Relaxed structures: Fm-3m CsH(110) on Fd-3m Si(110)

3 cells of CsH(110) on 4 of Si(110), with [1-1-2] along [1-10]; the film is strained by −0.7% and −0.7% in the plane and +0.5% along its normal. The learned potential PET-MAD placed the film on the substrate, for up to three pairs of terminations. DFT then relaxed up to 6 Å on each side of the interface, with the rest of the substrate held and the rest of the film rigid, and the same atoms of each slab alone.

The interface (27 Cs, 35 H and 96 Si atoms), relaxed in r2SCAN+rVV10:
158
Lattice="7.6806 0 0 0 10.862 0 0 0 56" pbc="T T F"
H 0.008 2.223 6.505
H 3.848 2.223 6.505
H 1.932 4.58 6.505
H 5.772 4.58 6.505
H 0.008 7.654 6.505
H 3.848 7.654 6.505
H 1.932 10.011 6.505
H 5.772 10.011 6.505
Si 1.927 0.02 7.72
Si 5.768 0.02 7.72
Si 0.008 1.355 7.721
Si 3.849 1.355 7.721
Si 1.927 5.451 7.72
Si 5.768 5.451 7.72
Si 0.008 6.786 7.721
Si 3.849 6.786 7.721
Si 0.006 2.723 9.621
Si 3.846 2.723 9.621
Si 1.927 4.077 9.619
Si 5.767 4.077 9.619
Si 0.006 8.154 9.621
Si 3.846 8.154 9.621
Si 1.927 9.508 9.619
Si 5.767 9.508 9.619
Si 1.922 0.004 11.534
Si 5.763 0.004 11.534
Si 0.004 1.359 11.533
Si 3.844 1.359 11.533
Si 1.922 5.435 11.534
Si 5.763 5.435 11.534
Si 0.004 6.79 11.533
Si 3.844 6.79 11.533
Si 0 2.716 13.448
Si 3.84 2.716 13.448
Si 1.92 4.073 13.448
Si 5.76 4.073 13.448
Si 0 8.146 13.448
Si 3.84 8.146 13.448
Si 1.92 9.504 13.448
Si 5.76 9.504 13.448
Si 1.92 0 15.368
Si 5.76 0 15.368
Si 0 1.358 15.368
Si 3.84 1.358 15.368
Si 1.92 5.431 15.368
Si 5.76 5.431 15.368
Si 0 6.789 15.368
Si 3.84 6.789 15.368
Si 0 2.716 17.288
Si 3.84 2.716 17.288
Si 1.92 4.073 17.288
Si 5.76 4.073 17.288
Si 0 8.146 17.288
Si 3.84 8.146 17.288
Si 1.92 9.504 17.288
Si 5.76 9.504 17.288
Si 1.92 0 19.208
Si 5.76 0 19.208
Si 0 1.358 19.208
Si 3.84 1.358 19.208
Si 1.92 5.431 19.208
Si 5.76 5.431 19.208
Si 0 6.789 19.208
Si 3.84 6.789 19.208
Si 0 2.716 21.128
Si 3.84 2.716 21.128
Si 1.92 4.073 21.128
Si 5.76 4.073 21.128
Si 0 8.146 21.128
Si 3.84 8.146 21.128
Si 1.92 9.504 21.128
Si 5.76 9.504 21.128
Si 1.92 0 23.048
Si 5.76 0 23.048
Si 0 1.358 23.048
Si 3.84 1.358 23.048
Si 1.92 5.431 23.048
Si 5.76 5.431 23.048
Si 0 6.789 23.048
Si 3.84 6.789 23.048
Si 0.001 2.754 24.942
Si 3.84 2.724 24.972
Si 1.925 4.091 24.966
Si 5.76 4.088 24.958
Si 0.016 8.114 25.01
Si 3.844 8.12 25
Si 1.917 9.508 24.977
Si 5.772 9.481 24.982
Si 1.842 0.053 26.879
Si 5.783 0.091 26.875
Si 3.805 1.347 26.884
Si 7.641 1.498 26.905
Si 1.942 5.354 26.94
Si 5.814 5.438 26.908
Si 3.837 6.738 26.92
Si 0.063 6.783 26.974
Si 5.845 9.069 28.211
Si 5.965 3.685 28.452
Si 1.852 9.485 28.706
Si 3.815 2.789 28.77
Si 3.819 8.186 28.765
Si 0.209 2.544 29.035
Si 1.93 4.186 28.956
Si 0.044 7.963 29.052
H 3.865 1.88 29.996
H 1.931 10.326 29.976
Cs 5.971 0.121 31.095
Cs 3.748 6.242 31.507
Cs 0.671 3.703 32.184
H 6.08 5.13 32.524
Cs 7.376 7.386 33.379
H 4.728 9.054 33.599
Cs 2.161 10.686 33.607
H 7.197 1.461 33.819
Cs 4.671 3.41 34.113
H 2.191 5.339 34.08
Cs 3.527 7.185 35.947
H 0.928 8.977 35.853
H 3.285 1.497 35.971
Cs 5.984 10.641 36.027
Cs 0.816 3.498 36.109
H 5.972 5.253 36.118
H 7.254 1.64 38.26
Cs 4.694 3.45 38.26
H 2.133 5.26 38.26
Cs 7.254 7.071 38.26
H 4.694 8.881 38.26
Cs 2.133 10.691 38.26
H 3.413 1.64 40.504
Cs 0.853 3.45 40.504
H 5.974 5.26 40.504
Cs 3.413 7.071 40.504
H 0.853 8.881 40.504
Cs 5.974 10.691 40.504
H 7.254 1.64 42.749
Cs 4.694 3.45 42.749
H 2.133 5.26 42.749
Cs 7.254 7.071 42.749
H 4.694 8.881 42.749
Cs 2.133 10.691 42.749
H 3.413 1.64 44.993
Cs 0.853 3.45 44.993
H 5.974 5.26 44.993
Cs 3.413 7.071 44.993
H 0.853 8.881 44.993
Cs 5.974 10.691 44.993
Cs 4.705 3.459 47.242
Cs 7.265 7.08 47.242
Cs 2.145 10.701 47.242
H 7.246 1.631 47.375
H 2.126 5.252 47.375
H 4.686 8.873 47.375
H 3.421 1.658 49.302
H 5.981 5.279 49.302
H 0.86 8.899 49.302
Cs 0.853 3.447 49.486
Cs 3.413 7.068 49.486
Cs 5.973 10.689 49.486

The strained slab of Fm-3m CsH(110) alone (27 Cs and 27 H atoms), relaxed in r2SCAN+rVV10:
54
Lattice="7.6806 0 0 0 10.862 0 0 0 32" pbc="T T F"
Cs 0.908 3.498 7.011
Cs 3.448 7.114 7.032
Cs 6.031 10.729 7.028
H 3.472 1.703 7.236
H 6.026 5.325 7.237
H 0.911 8.949 7.246
H 7.295 1.686 9.112
H 2.163 5.301 9.119
H 4.729 8.921 9.116
Cs 4.741 3.513 9.299
Cs 7.3 7.138 9.291
Cs 2.197 10.756 9.3
Cs 0.897 3.49 11.511
Cs 3.466 7.111 11.508
Cs 6.027 10.733 11.499
H 3.463 1.685 11.601
H 6.02 5.307 11.597
H 0.902 8.926 11.6
H 7.302 1.683 13.763
Cs 4.742 3.493 13.763
H 2.182 5.304 13.763
Cs 7.302 7.114 13.763
H 4.742 8.924 13.763
Cs 2.182 10.735 13.763
H 3.462 1.683 16.007
Cs 0.902 3.493 16.007
H 6.022 5.304 16.007
Cs 3.462 7.114 16.007
H 0.902 8.924 16.007
Cs 6.022 10.735 16.007
H 7.302 1.683 18.252
Cs 4.742 3.493 18.252
H 2.182 5.304 18.252
Cs 7.302 7.114 18.252
H 4.742 8.924 18.252
Cs 2.182 10.735 18.252
H 3.462 1.683 20.497
Cs 0.902 3.493 20.497
H 6.022 5.304 20.497
Cs 3.462 7.114 20.497
H 0.902 8.924 20.497
Cs 6.022 10.735 20.497
Cs 4.754 3.503 22.745
Cs 7.314 7.123 22.745
Cs 2.194 10.744 22.745
H 7.295 1.675 22.879
H 2.175 5.295 22.879
H 4.735 8.916 22.879
H 3.469 1.701 24.805
H 6.029 5.322 24.805
H 0.909 8.943 24.805
Cs 0.901 3.491 24.989
Cs 3.461 7.112 24.989
Cs 6.022 10.732 24.989
